Relaxed structures from a DFT study of Ga on Al's site in AlN (P63mc)

They can include metastable forms and reference structures, such as a clean host or a free molecule. Learned potentials proposed many of the starting structures, and made any amorphous part.

A periodic cell (Al79GaN80), relaxed in HSE06:
160
Lattice="-12.419 0 0 6.2095 -5.3776 9.9362 -1.5524 13.4439 0" pbc="T T T"
Al -12.424 1.802 0.001
Al -9.31 1.802 0.001
Al -6.21 1.793 0
Al -3.105 1.793 0
Al -10.867 4.483 0
Al -7.76 4.484 0
Al -4.658 4.481 0
Al -1.555 4.484 0
Al -12.42 7.171 0
Al -9.313 7.168 0
Al -6.21 7.171 0
Al -3.108 7.168 0
Al -10.862 9.851 0
Al -7.762 9.859 -0.001
Al -4.659 9.859 -0.001
Al -1.558 9.851 0
Ga -12.419 12.548 0.008
Al -9.306 12.548 0.001
Al -6.21 12.548 0
Al -3.114 12.548 0.001
N -7.763 -0.897 1.899
N -4.657 -0.896 1.898
N -1.552 -0.897 1.899
N -9.315 1.793 1.899
N -6.211 1.791 1.898
N -3.104 1.792 1.898
N 0 1.793 1.899
N -10.867 4.482 1.898
N -7.762 4.481 1.898
N -4.657 4.481 1.898
N -1.553 4.482 1.898
N -9.314 7.17 1.898
N -6.21 7.17 1.898
N -3.105 7.17 1.898
N 0 7.171 1.898
N -10.867 9.86 1.898
N -7.762 9.859 1.898
N -4.657 9.86 1.898
N -1.553 9.86 1.898
N -10.867 -0.896 1.956
Al -10.867 0.904 2.498
Al -7.763 0.896 2.485
Al -4.658 0.897 2.484
Al -1.552 0.896 2.485
Al -9.315 3.586 2.484
Al -6.21 3.584 2.483
Al -3.105 3.585 2.483
Al -0.001 3.587 2.485
Al -10.868 6.274 2.483
Al -7.762 6.274 2.484
Al -4.658 6.274 2.484
Al -1.553 6.275 2.483
Al -9.315 8.962 2.483
Al -6.21 8.963 2.483
Al -3.106 8.962 2.483
Al -0.001 8.964 2.485
Al -10.861 11.648 2.498
Al -1.559 11.648 2.498
Al -7.762 11.652 2.484
Al -4.658 11.652 2.484
N -9.311 -1.794 4.392
N -6.21 -1.791 4.381
N -3.106 -1.791 4.381
N -0.004 -1.794 4.392
N -7.763 0.897 4.383
N -4.658 0.897 4.382
N -1.552 0.897 4.383
N 1.551 0.901 4.392
N -9.316 3.586 4.381
N -6.21 3.584 4.38
N -3.104 3.585 4.381
N -0.001 3.586 4.383
N -7.762 6.274 4.382
N -4.658 6.274 4.381
N -1.552 6.274 4.38
N 1.551 6.274 4.38
N -9.316 8.963 4.38
N -6.21 8.964 4.381
N -3.105 8.963 4.38
N -0.001 8.964 4.383
Al -7.761 -0.895 4.972
Al -4.658 -0.896 4.968
Al -1.555 -0.895 4.972
Al 1.552 -0.896 4.97
Al -9.314 1.795 4.972
Al -6.21 1.793 4.968
Al -3.105 1.793 4.968
Al -0.002 1.795 4.972
Al -7.762 4.48 4.965
Al -4.658 4.48 4.965
Al -1.553 4.482 4.968
Al 1.552 4.482 4.968
Al -9.316 7.171 4.965
Al -6.21 7.171 4.967
Al -3.104 7.171 4.965
Al -0.001 7.17 4.967
Al -7.764 9.86 4.965
Al -4.656 9.86 4.965
Al -1.554 9.857 4.972
Al 1.552 9.857 4.972
N -6.213 -3.583 6.861
N -3.102 -3.583 6.861
N 0 -3.586 6.869
N 3.104 -3.586 6.869
N -7.762 -0.895 6.869
N -4.657 -0.896 6.866
N -1.553 -0.895 6.869
N 1.552 -0.896 6.868
N -6.21 1.792 6.866
N -3.105 1.792 6.866
N -0.001 1.794 6.869
N 3.105 1.793 6.868
N -7.762 4.478 6.861
N -4.657 4.478 6.861
N -1.553 4.482 6.866
N 1.552 4.482 6.866
N -9.317 7.171 6.861
N -6.21 7.17 6.866
N -3.102 7.171 6.861
N 0 7.17 6.865
Al -7.767 6.272 7.442
Al -4.653 6.271 7.442
Al -6.21 8.968 7.442
Al -6.21 -1.791 7.452
Al -3.105 -1.791 7.452
Al -0.001 -1.792 7.452
Al 3.104 -1.792 7.452
Al -7.762 0.897 7.454
Al -4.657 0.897 7.452
Al -1.553 0.897 7.454
Al 1.552 0.896 7.452
Al -6.21 3.586 7.45
Al -3.105 3.584 7.451
Al -0.001 3.586 7.453
Al 3.104 3.585 7.452
Al -1.552 6.275 7.451
Al 1.551 6.275 7.451
Al -3.106 8.962 7.452
Al 0 8.962 7.453
Al 3.105 8.962 7.452
N -4.658 -4.436 9.333
N -6.213 -1.786 9.35
N -6.21 3.586 9.35
N -3.102 3.58 9.349
N -7.801 6.252 9.333
N -4.62 6.252 9.333
N -1.549 6.274 9.349
N 1.547 6.274 9.349
N -1.554 -4.481 9.351
N 1.552 -4.481 9.351
N 4.657 -4.481 9.351
N -3.103 -1.786 9.35
N -0.001 -1.793 9.351
N 3.104 -1.792 9.351
N -4.658 0.898 9.35
N -1.551 0.897 9.351
N 1.551 0.895 9.351
N 4.656 0.899 9.351
N 0 3.586 9.351
N 3.1 3.581 9.35

A periodic cell (Al79GaN80), relaxed in DD-r2SCAN (23.6% exact exchange):
160
Lattice="-12.3744 0 0 6.1872 -5.3583 9.9012 -1.5468 13.3956 0" pbc="T T T"
Al -12.38 1.795 0.002
Al -9.277 1.794 0.001
Al -6.188 1.786 0
Al -3.094 1.786 0
Al -10.828 4.467 0
Al -7.733 4.467 0
Al -4.641 4.464 0
Al -1.549 4.468 0
Al -12.375 7.145 0
Al -9.28 7.142 0
Al -6.187 7.145 0
Al -3.096 7.143 0
Al -10.824 9.816 0.001
Al -7.734 9.823 0
Al -4.642 9.824 0
Al -1.552 9.816 0.001
Ga -12.375 12.503 0.008
Al -9.273 12.502 0.001
Al -6.188 12.503 0
Al -3.103 12.503 0.001
N -10.828 -0.893 1.947
N -7.735 -0.894 1.892
N -4.641 -0.893 1.892
N -1.547 -0.894 1.892
N -9.282 1.786 1.893
N -6.188 1.785 1.891
N -3.093 1.785 1.891
N 0 1.786 1.893
N -10.828 4.465 1.891
N -7.734 4.465 1.892
N -4.641 4.464 1.891
N -1.547 4.465 1.891
N -9.281 7.144 1.892
N -6.187 7.144 1.892
N -3.094 7.144 1.892
N 0 7.145 1.891
N -10.828 9.824 1.892
N -7.735 9.824 1.891
N -4.641 9.824 1.891
N -1.547 9.824 1.892
Al -10.828 0.901 2.489
Al -7.735 0.893 2.477
Al -4.641 0.893 2.476
Al -1.547 0.893 2.477
Al -9.281 3.573 2.476
Al -6.188 3.571 2.474
Al -3.094 3.572 2.475
Al -0.001 3.573 2.476
Al -10.829 6.251 2.475
Al -7.734 6.251 2.475
Al -4.641 6.251 2.475
Al -1.547 6.252 2.475
Al -9.281 8.93 2.475
Al -6.188 8.931 2.475
Al -3.094 8.93 2.475
Al -0.001 8.931 2.477
Al -10.822 11.606 2.489
Al -7.734 11.61 2.476
Al -4.642 11.61 2.476
Al -1.554 11.606 2.489
N -9.278 -1.788 4.377
N -6.188 -1.785 4.366
N -3.095 -1.785 4.366
N -0.004 -1.788 4.376
N -7.735 0.893 4.368
N -4.641 0.893 4.367
N -1.547 0.893 4.368
N 1.546 0.897 4.377
N -9.282 3.572 4.366
N -6.188 3.571 4.364
N -3.093 3.572 4.365
N -0.001 3.573 4.367
N -7.735 6.252 4.366
N -4.641 6.251 4.366
N -1.547 6.251 4.365
N 1.545 6.251 4.365
N -9.282 8.931 4.365
N -6.188 8.931 4.366
N -3.094 8.931 4.365
N -0.001 8.931 4.368
Al -7.734 4.464 4.948
Al -4.641 4.463 4.948
Al -9.283 7.145 4.948
Al -3.093 7.145 4.948
Al -7.736 9.824 4.948
Al -4.64 9.825 4.948
Al -7.733 -0.892 4.955
Al -4.641 -0.893 4.951
Al -1.549 -0.892 4.955
Al 1.546 -0.893 4.952
Al -9.28 1.788 4.955
Al -6.188 1.786 4.951
Al -3.094 1.786 4.951
Al -0.002 1.788 4.955
Al -1.548 4.466 4.951
Al 1.546 4.466 4.951
Al -6.188 7.145 4.95
Al -0.001 7.144 4.95
Al -1.548 9.822 4.955
Al 1.547 9.822 4.955
N -6.19 -3.57 6.837
N -3.091 -3.57 6.838
N 0 -3.574 6.845
N 3.093 -3.573 6.845
N -7.734 -0.892 6.845
N -4.641 -0.893 6.842
N -1.547 -0.892 6.844
N 1.546 -0.893 6.844
N -6.187 1.786 6.842
N -3.094 1.785 6.842
N -0.001 1.787 6.845
N 3.093 1.786 6.844
N -7.735 4.462 6.837
N -4.64 4.462 6.837
N -1.547 4.465 6.842
N 1.546 4.465 6.842
N -9.284 7.145 6.837
N -6.188 7.144 6.842
N -3.092 7.145 6.837
N 0 7.144 6.841
Al -6.188 -1.785 7.426
Al -3.094 -1.785 7.426
Al -0.001 -1.786 7.427
Al 3.093 -1.786 7.427
Al -7.734 0.894 7.428
Al -4.641 0.893 7.426
Al -1.548 0.894 7.428
Al 1.546 0.893 7.427
Al -6.188 3.572 7.424
Al -3.094 3.571 7.425
Al -0.001 3.573 7.427
Al 3.093 3.572 7.426
Al -7.739 6.249 7.416
Al -4.637 6.249 7.416
Al -1.547 6.252 7.425
Al 1.546 6.252 7.425
Al -6.188 8.936 7.417
Al -3.095 8.93 7.426
Al -0.001 8.93 7.427
Al 3.094 8.93 7.426
N -1.549 -4.465 9.318
N 1.546 -4.465 9.318
N 4.641 -4.465 9.318
N -4.641 -4.422 9.301
N -6.19 -1.78 9.317
N -3.092 -1.78 9.318
N -0.001 -1.787 9.318
N 3.093 -1.786 9.318
N -4.641 0.894 9.317
N -1.546 0.894 9.318
N 1.545 0.892 9.318
N 4.639 0.895 9.318
N -6.188 3.573 9.317
N -3.091 3.568 9.317
N -0.001 3.572 9.318
N 3.089 3.568 9.317
N -7.771 6.23 9.301
N -4.605 6.23 9.301
N -1.543 6.251 9.317
N 1.542 6.251 9.317

A periodic cell (Al79GaN80), relaxed in r2SCAN:
160
Lattice="-12.4284 0 0 6.2142 -5.3816 9.9578 -1.5535 13.4541 0" pbc="T T T"
Al -12.434 1.802 0.003
Al -9.317 1.802 0.003
Al -6.215 1.794 0.001
Al -3.108 1.794 0.001
Al -10.876 4.486 0.001
Al -7.767 4.487 0.001
Al -4.662 4.484 0.001
Al -1.556 4.487 0.001
Al -12.429 7.176 0.001
Al -9.321 7.173 0.001
Al -6.214 7.176 0.001
Al -3.11 7.174 0.001
Al -10.871 9.858 0.002
Al -7.768 9.866 0
Al -4.662 9.867 0.001
Al -1.558 9.858 0.002
Ga -12.429 12.558 0.009
Al -9.314 12.557 0.002
Al -6.215 12.557 0.001
Al -3.116 12.558 0.003
N -7.769 -0.898 1.902
N -4.661 -0.897 1.901
N -1.554 -0.897 1.903
N -9.322 1.794 1.903
N -6.215 1.793 1.901
N -3.107 1.793 1.901
N 0 1.794 1.903
N -10.876 4.485 1.901
N -7.768 4.485 1.901
N -4.661 4.484 1.901
N -1.554 4.485 1.901
N -9.322 7.175 1.901
N -6.214 7.175 1.901
N -3.108 7.175 1.901
N 0 7.176 1.901
N -10.875 9.866 1.902
N -7.768 9.866 1.901
N -4.661 9.867 1.901
N -1.554 9.866 1.902
N -10.875 -0.897 1.96
Al -10.876 0.905 2.504
Al -7.769 0.897 2.492
Al -4.661 0.897 2.491
Al -1.553 0.897 2.492
Al -9.322 3.589 2.491
Al -6.215 3.587 2.489
Al -3.107 3.587 2.49
Al -0.001 3.589 2.491
Al -10.876 6.279 2.49
Al -7.768 6.279 2.49
Al -4.661 6.278 2.49
Al -1.554 6.279 2.49
Al -9.322 8.969 2.49
Al -6.215 8.97 2.49
Al -3.108 8.969 2.49
Al -0.001 8.97 2.492
Al -10.869 11.656 2.504
Al -7.768 11.661 2.491
Al -4.662 11.661 2.491
Al -1.561 11.656 2.504
N -9.319 -1.796 4.401
N -6.215 -1.792 4.39
N -3.108 -1.792 4.39
N -0.004 -1.796 4.401
N -7.769 0.897 4.392
N -4.661 0.897 4.391
N -1.554 0.897 4.392
N 1.553 0.901 4.401
N -9.323 3.588 4.39
N -6.215 3.587 4.388
N -3.107 3.587 4.389
N -0.001 3.589 4.391
N -7.768 6.279 4.39
N -4.661 6.278 4.39
N -1.554 6.279 4.389
N 1.552 6.279 4.389
N -9.323 8.97 4.389
N -6.215 8.97 4.39
N -3.107 8.97 4.389
N -0.001 8.97 4.392
Al -7.767 -0.896 4.984
Al -4.661 -0.897 4.98
Al -1.556 -0.896 4.984
Al 1.553 -0.897 4.982
Al -9.321 1.796 4.984
Al -6.215 1.794 4.98
Al -3.108 1.794 4.98
Al -0.002 1.796 4.984
Al -7.768 4.483 4.977
Al -4.661 4.483 4.977
Al -1.555 4.485 4.98
Al 1.553 4.485 4.98
Al -9.323 7.176 4.977
Al -6.215 7.176 4.979
Al -3.107 7.176 4.977
Al -0.001 7.175 4.98
Al -7.77 9.867 4.977
Al -4.66 9.867 4.977
Al -1.555 9.864 4.984
Al 1.553 9.864 4.984
N -6.217 -3.586 6.875
N -3.105 -3.586 6.876
N 0 -3.589 6.883
N 3.107 -3.589 6.883
N -7.768 -0.896 6.883
N -4.661 -0.897 6.88
N -1.554 -0.896 6.883
N 1.553 -0.897 6.882
N -6.214 1.793 6.88
N -3.107 1.793 6.88
N -0.001 1.795 6.883
N 3.107 1.794 6.883
N -7.768 4.481 6.875
N -4.661 4.481 6.875
N -1.554 4.485 6.88
N 1.553 4.485 6.88
N -9.324 7.176 6.875
N -6.215 7.175 6.88
N -3.105 7.176 6.875
N 0 7.175 6.879
Al -6.215 -1.793 7.47
Al -3.107 -1.793 7.47
Al -0.001 -1.794 7.47
Al 3.106 -1.794 7.47
Al -7.768 0.898 7.471
Al -4.661 0.897 7.469
Al -1.554 0.897 7.471
Al 1.553 0.897 7.47
Al -6.215 3.588 7.468
Al -3.108 3.587 7.469
Al -0.001 3.589 7.47
Al 3.106 3.588 7.47
Al -7.772 6.276 7.459
Al -4.657 6.276 7.459
Al -1.554 6.279 7.468
Al 1.553 6.279 7.469
Al -6.215 8.974 7.459
Al -3.109 8.969 7.469
Al -0.001 8.969 7.471
Al 3.107 8.969 7.469
N -1.555 -4.485 9.37
N 1.553 -4.484 9.371
N 4.661 -4.484 9.37
N -4.661 -4.439 9.353
N -6.217 -1.788 9.37
N -3.105 -1.788 9.37
N -0.001 -1.794 9.37
N 3.106 -1.793 9.37
N -4.661 0.898 9.37
N -1.553 0.897 9.371
N 1.552 0.896 9.37
N 4.659 0.899 9.371
N -6.215 3.588 9.369
N -3.105 3.583 9.369
N -0.001 3.588 9.37
N 3.103 3.584 9.37
N -7.807 6.256 9.352
N -4.623 6.256 9.352
N -1.55 6.279 9.369
N 1.549 6.279 9.369
